Relaxed structures from a DFT study of SiH3SiH2SiH2 adsorbed on Si-terminated hexagonal MoSi2(10-11)

They can include metastable forms and reference structures, such as a clean host or a free molecule. Learned potentials proposed many of the starting structures, and made any amorphous part.

A slab (H7Mo18Si45), relaxed in rev-vdW-DF2 with the first 27 atoms held:
70
Lattice="10.3614 0 0 -1.1248 10.3002 0 0 0 25" pbc="T T F"
Si 4.466 0.665 6
Si 9.451 2.389 6.018
Si 7.545 4.098 6
Si 2.169 5.822 6.018
Si 0.262 7.532 6
Si 5.248 9.255 6.018
Si 1.502 1.751 6.596
Si 4.58 5.184 6.596
Si 7.659 8.617 6.596
Si 7.383 1.099 7.139
Mo 5.476 2.832 7.148
Si 0.1 4.532 7.139
Mo 8.555 6.265 7.148
Si 3.179 7.965 7.139
Mo 1.273 9.699 7.148
Mo 9.818 0.487 7.717
Mo 2.536 3.92 7.717
Mo 5.614 7.354 7.717
Si 3.408 1.566 8.296
Mo 8.417 3.292 8.287
Si 6.487 4.999 8.296
Mo 1.134 6.726 8.287
Si -0.796 8.433 8.296
Mo 4.213 10.159 8.287
Si 0.491 2.657 8.839
Si 3.57 6.09 8.839
Si 6.649 9.524 8.839
Si 1.388 0.376 9.387
Si 6.362 2.103 9.42
Si 4.466 3.805 9.369
Si 9.455 5.539 9.415
Si 7.552 7.235 9.367
Si 2.153 8.97 9.435
Si 4.561 8.338 10.041
Si 8.768 1.472 10.081
Si 1.484 4.913 10.086
Mo 2.343 2.557 10.475
Mo 5.419 5.992 10.48
Mo 8.526 9.412 10.519
Si 4.266 0.841 10.609
Si 7.346 4.249 10.559
Si 0.065 7.714 10.643
Mo 6.698 0.194 11.13
Mo 9.778 3.621 11.168
Mo 2.502 7.05 11.154
Mo 5.263 3.064 11.602
Mo 8.309 6.434 11.588
Mo 1.124 9.952 11.7
Si 0.296 1.261 11.847
Si 3.399 4.719 11.843
Si 6.404 8.131 11.837
Si 7.65 2.426 12.238
Si 0.368 5.828 12.228
Si 3.555 9.216 12.189
Si 8.641 0.084 12.812
Si 3.245 1.872 12.816
Si 1.448 3.469 12.815
Si 6.293 5.146 12.812
Si 4.556 6.878 12.865
Si 8.782 8.408 12.967
H 1.526 9.807 13.53
Si 0.256 9.086 14.231
H 2.35 6.689 14.947
H 9.753 4.635 15.045
H -0.152 10.181 15.171
Si 1.133 7.326 15.537
Si -0.553 5.752 16.035
H 8.486 6.449 16.052
H 1.538 7.963 16.834
H -0.294 5.178 17.39

A slab (H7Mo18Si45), relaxed in rev-vdW-DF2 with the first 27 atoms held:
70
Lattice="10.3614 0 0 -1.1248 10.3002 0 0 0 25" pbc="T T F"
Si 4.466 0.665 6
Si 9.451 2.389 6.018
Si 7.545 4.098 6
Si 2.169 5.822 6.018
Si 0.262 7.532 6
Si 5.248 9.255 6.018
Si 1.502 1.751 6.596
Si 4.58 5.184 6.596
Si 7.659 8.617 6.596
Si 7.383 1.099 7.139
Mo 5.476 2.832 7.148
Si 0.1 4.532 7.139
Mo 8.555 6.265 7.148
Si 3.179 7.965 7.139
Mo 1.273 9.699 7.148
Mo 9.818 0.487 7.717
Mo 2.536 3.92 7.717
Mo 5.614 7.354 7.717
Si 3.408 1.566 8.296
Mo 8.417 3.292 8.287
Si 6.487 4.999 8.296
Mo 1.134 6.726 8.287
Si -0.796 8.433 8.296
Mo 4.213 10.159 8.287
Si 0.491 2.657 8.839
Si 3.57 6.09 8.839
Si 6.649 9.524 8.839
Si 1.393 0.368 9.368
Si 6.369 2.099 9.424
Si 4.464 3.812 9.381
Si 9.439 5.535 9.419
Si 7.545 7.238 9.37
Si 2.169 8.973 9.414
Si 8.77 1.469 10.038
Si 1.481 4.903 10.075
Si 4.562 8.342 10.072
Mo 2.364 2.546 10.525
Mo 5.427 5.986 10.487
Mo 8.498 9.423 10.483
Si 4.264 0.856 10.639
Si 7.346 4.272 10.614
Si 0.063 7.684 10.562
Mo 6.701 0.188 11.139
Mo 9.772 3.623 11.129
Mo 2.489 7.059 11.166
Mo 8.348 6.501 11.605
Mo 1.025 9.877 11.592
Mo 5.311 3.098 11.688
Si 0.248 1.272 11.848
Si 3.346 4.695 11.844
Si 6.469 8.167 11.838
Si 7.741 2.325 12.182
Si 0.367 5.843 12.234
Si 3.443 9.257 12.21
Si 1.358 3.506 12.82
Si 4.497 6.93 12.811
Si 9.371 8.588 12.818
Si 8.748 0.005 12.861
Si 6.347 5.471 12.865
Si 2.619 1.518 13.034
H 5.79 3.888 13.279
Si 4.582 2.297 14.05
H 8.139 2.884 14.77
H 4.993 9.796 14.824
H 4.192 3.372 15.032
Si 5.789 0.823 15.428
Si 7.739 2.041 15.953
H 8.903 1.177 16.314
H 5.026 0.589 16.697
H 7.437 2.971 17.084

A slab (H7Mo18Si45), relaxed in rev-vdW-DF2 with the first 27 atoms held:
70
Lattice="10.3614 0 0 -1.1248 10.3002 0 0 0 25" pbc="T T F"
Si 4.466 0.665 6
Si 9.451 2.389 6.018
Si 7.545 4.098 6
Si 2.169 5.822 6.018
Si 0.262 7.532 6
Si 5.248 9.255 6.018
Si 1.502 1.751 6.596
Si 4.58 5.184 6.596
Si 7.659 8.617 6.596
Si 7.383 1.099 7.139
Mo 5.476 2.832 7.148
Si 0.1 4.532 7.139
Mo 8.555 6.265 7.148
Si 3.179 7.965 7.139
Mo 1.273 9.699 7.148
Mo 9.818 0.487 7.717
Mo 2.536 3.92 7.717
Mo 5.614 7.354 7.717
Si 3.408 1.566 8.296
Mo 8.417 3.292 8.287
Si 6.487 4.999 8.296
Mo 1.134 6.726 8.287
Si -0.796 8.433 8.296
Mo 4.213 10.159 8.287
Si 0.491 2.657 8.839
Si 3.57 6.09 8.839
Si 6.649 9.524 8.839
Si 1.393 0.368 9.368
Si 6.368 2.099 9.424
Si 4.464 3.812 9.381
Si 9.439 5.535 9.419
Si 7.545 7.238 9.37
Si 2.169 8.973 9.414
Si 8.77 1.469 10.037
Si 1.481 4.903 10.076
Si 4.561 8.342 10.072
Mo 2.364 2.546 10.525
Mo 5.427 5.986 10.487
Mo 8.498 9.423 10.483
Si 4.264 0.856 10.639
Si 7.346 4.272 10.614
Si 0.063 7.684 10.562
Mo 6.701 0.188 11.14
Mo 9.772 3.623 11.129
Mo 2.488 7.059 11.166
Mo 8.348 6.501 11.605
Mo 1.025 9.877 11.591
Mo 5.311 3.098 11.688
Si 0.248 1.272 11.849
Si 3.346 4.695 11.844
Si 6.469 8.167 11.838
Si 7.741 2.325 12.182
Si 0.367 5.843 12.234
Si 3.443 9.257 12.21
Si 1.358 3.506 12.82
Si 4.497 6.93 12.811
Si 9.371 8.588 12.818
Si 8.748 0.006 12.861
Si 6.347 5.471 12.865
Si 2.619 1.517 13.034
H 5.79 3.889 13.279
Si 4.581 2.298 14.051
H 8.142 2.879 14.77
H 4.996 9.801 14.825
H 4.189 3.375 15.031
Si 5.787 0.826 15.43
Si 7.731 2.051 15.958
H 8.892 1.192 16.34
H 5.022 0.589 16.697
H 7.418 2.994 17.075

A slab (H7Mo18Si45), relaxed in rev-vdW-DF2 with the first 27 atoms held:
70
Lattice="10.3614 0 0 -1.1248 10.3002 0 0 0 25" pbc="T T F"
Si 4.466 0.665 6
Si 9.451 2.389 6.018
Si 7.545 4.098 6
Si 2.169 5.822 6.018
Si 0.262 7.532 6
Si 5.248 9.255 6.018
Si 1.502 1.751 6.596
Si 4.58 5.184 6.596
Si 7.659 8.617 6.596
Si 7.383 1.099 7.139
Mo 5.476 2.832 7.148
Si 0.1 4.532 7.139
Mo 8.555 6.265 7.148
Si 3.179 7.965 7.139
Mo 1.273 9.699 7.148
Mo 9.818 0.487 7.717
Mo 2.536 3.92 7.717
Mo 5.614 7.354 7.717
Si 3.408 1.566 8.296
Mo 8.417 3.292 8.287
Si 6.487 4.999 8.296
Mo 1.134 6.726 8.287
Si -0.796 8.433 8.296
Mo 4.213 10.159 8.287
Si 0.491 2.657 8.839
Si 3.57 6.09 8.839
Si 6.649 9.524 8.839
Si 1.388 0.371 9.37
Si 6.373 2.107 9.414
Si 4.472 3.802 9.369
Si 9.447 5.532 9.424
Si 7.543 7.245 9.381
Si 2.156 8.969 9.419
Si 1.487 4.903 10.037
Si 8.765 1.475 10.072
Si 4.559 8.336 10.076
Mo 2.34 2.557 10.483
Mo 5.442 5.979 10.526
Mo 8.506 9.42 10.487
Si 4.267 0.818 10.562
Si 7.343 4.289 10.64
Si 0.063 7.706 10.614
Mo 9.78 3.621 11.141
Mo 2.489 7.056 11.128
Mo 6.692 0.192 11.165
Mo 5.229 3.01 11.592
Mo 1.066 9.934 11.605
Mo 8.39 6.532 11.687
Si 0.312 1.3 11.837
Si 3.327 4.706 11.848
Si 6.424 8.128 11.844
Si 7.647 2.389 12.21
Si 0.459 5.76 12.183
Si 3.445 9.276 12.234
Si 8.7 0.062 12.811
Si 3.214 1.72 12.818
Si 4.435 6.94 12.82
Si 1.468 3.439 12.861
Si -0.935 8.901 12.864
Si 5.697 4.951 13.033
H 8.866 7.316 13.283
Si 7.657 5.737 14.051
H 9.216 2.954 14.824
H 0.855 6.338 14.76
H 7.261 6.816 15.027
Si 8.873 4.276 15.432
Si 0.446 5.517 15.954
H 1.611 4.668 16.346
H 8.113 4.032 16.701
H 0.124 6.468 17.062

A slab (H7Mo18Si45), relaxed in rev-vdW-DF2 with the first 27 atoms held:
70
Lattice="10.3614 0 0 -1.1248 10.3002 0 0 0 25" pbc="T T F"
Si 4.466 0.665 6
Si 9.451 2.389 6.018
Si 7.545 4.098 6
Si 2.169 5.822 6.018
Si 0.262 7.532 6
Si 5.248 9.255 6.018
Si 1.502 1.751 6.596
Si 4.58 5.184 6.596
Si 7.659 8.617 6.596
Si 7.383 1.099 7.139
Mo 5.476 2.832 7.148
Si 0.1 4.532 7.139
Mo 8.555 6.265 7.148
Si 3.179 7.965 7.139
Mo 1.273 9.699 7.148
Mo 9.818 0.487 7.717
Mo 2.536 3.92 7.717
Mo 5.614 7.354 7.717
Si 3.408 1.566 8.296
Mo 8.417 3.292 8.287
Si 6.487 4.999 8.296
Mo 1.134 6.726 8.287
Si -0.796 8.433 8.296
Mo 4.213 10.159 8.287
Si 0.491 2.657 8.839
Si 3.57 6.09 8.839
Si 6.649 9.524 8.839
Si 1.387 0.375 9.38
Si 6.363 2.104 9.419
Si 4.466 3.805 9.368
Si 9.454 5.538 9.417
Si 7.552 7.235 9.369
Si 2.153 8.968 9.434
Si 4.563 8.336 10.039
Si 8.768 1.472 10.079
Si 1.485 4.912 10.085
Mo 2.343 2.555 10.472
Mo 5.42 5.991 10.482
Mo 8.527 9.412 10.523
Si 4.267 0.841 10.604
Si 7.347 4.249 10.561
Si 0.065 7.716 10.648
Mo 6.696 0.194 11.128
Mo 9.78 3.619 11.176
Mo 2.502 7.049 11.155
Mo 5.264 3.062 11.601
Mo 8.309 6.434 11.593
Mo 1.129 9.955 11.697
Si 0.295 1.258 11.837
Si 3.404 4.719 11.839
Si 6.399 8.13 11.845
Si 7.647 2.418 12.238
Si 0.368 5.826 12.225
Si 3.557 9.222 12.187
Si 8.631 0.084 12.811
Si 3.248 1.869 12.81
Si 1.457 3.468 12.809
Si 6.288 5.144 12.814
Si 4.556 6.881 12.871
Si 8.772 8.409 12.98
H 1.596 9.711 13.472
Si 0.258 9.135 14.208
H 0.908 7.932 14.835
H 0.22 1.59 15.342
H 4.26 0.639 15.546
Si 1.082 0.48 15.852
H 3.344 2.728 16.381
Si 3.235 1.242 16.456
H -0.719 10.163 17.039
H 3.542 0.795 17.849

A slab (H7Mo18Si45), relaxed in rev-vdW-DF2 with the first 27 atoms held:
70
Lattice="10.3614 0 0 -1.1248 10.3002 0 0 0 25" pbc="T T F"
Si 4.466 0.665 6
Si 9.451 2.389 6.018
Si 7.545 4.098 6
Si 2.169 5.822 6.018
Si 0.262 7.532 6
Si 5.248 9.255 6.018
Si 1.502 1.751 6.596
Si 4.58 5.184 6.596
Si 7.659 8.617 6.596
Si 7.383 1.099 7.139
Mo 5.476 2.832 7.148
Si 0.1 4.532 7.139
Mo 8.555 6.265 7.148
Si 3.179 7.965 7.139
Mo 1.273 9.699 7.148
Mo 9.818 0.487 7.717
Mo 2.536 3.92 7.717
Mo 5.614 7.354 7.717
Si 3.408 1.566 8.296
Mo 8.417 3.292 8.287
Si 6.487 4.999 8.296
Mo 1.134 6.726 8.287
Si -0.796 8.433 8.296
Mo 4.213 10.159 8.287
Si 0.491 2.657 8.839
Si 3.57 6.09 8.839
Si 6.649 9.524 8.839
Si 1.4 0.368 9.361
Si 6.353 2.109 9.43
Si 4.447 3.807 9.366
Si 9.441 5.526 9.427
Si 7.547 7.228 9.368
Si 2.165 8.966 9.421
Si 8.778 1.453 10.003
Si 1.495 4.912 10.085
Si 4.566 8.348 10.107
Mo 2.371 2.543 10.487
Mo 5.418 5.973 10.474
Mo 8.512 9.41 10.478
Si 4.27 0.79 10.646
Si 7.348 4.261 10.619
Si 0.065 7.687 10.558
Mo 6.747 0.203 11.099
Mo 9.801 3.62 11.167
Mo 2.498 7.071 11.197
Mo 8.332 6.479 11.607
Mo 1.026 9.889 11.59
Mo 5.275 3.047 11.688
Si 0.237 1.244 11.797
Si 3.405 4.731 11.853
Si 6.462 8.141 11.855
Si 7.768 2.33 12.224
Si 0.365 5.893 12.24
Si 3.439 9.274 12.389
Si 1.461 3.566 12.787
Si 6.277 5.238 12.828
Si 4.559 6.908 12.825
Si 9.397 8.562 12.823
Si 7.642 10.252 12.822
Si 2.688 1.582 12.914
H 4.221 2.319 13.147
Si 5.999 2.242 14.028
H 7.636 2.305 14.032
Si 4.339 10.225 14.39
H 5.531 9.468 14.893
H 3.297 10.231 15.483
H 4.124 4.056 15.834
Si 5.531 3.563 15.941
H 6.466 4.721 16.045
H 5.667 2.709 17.16
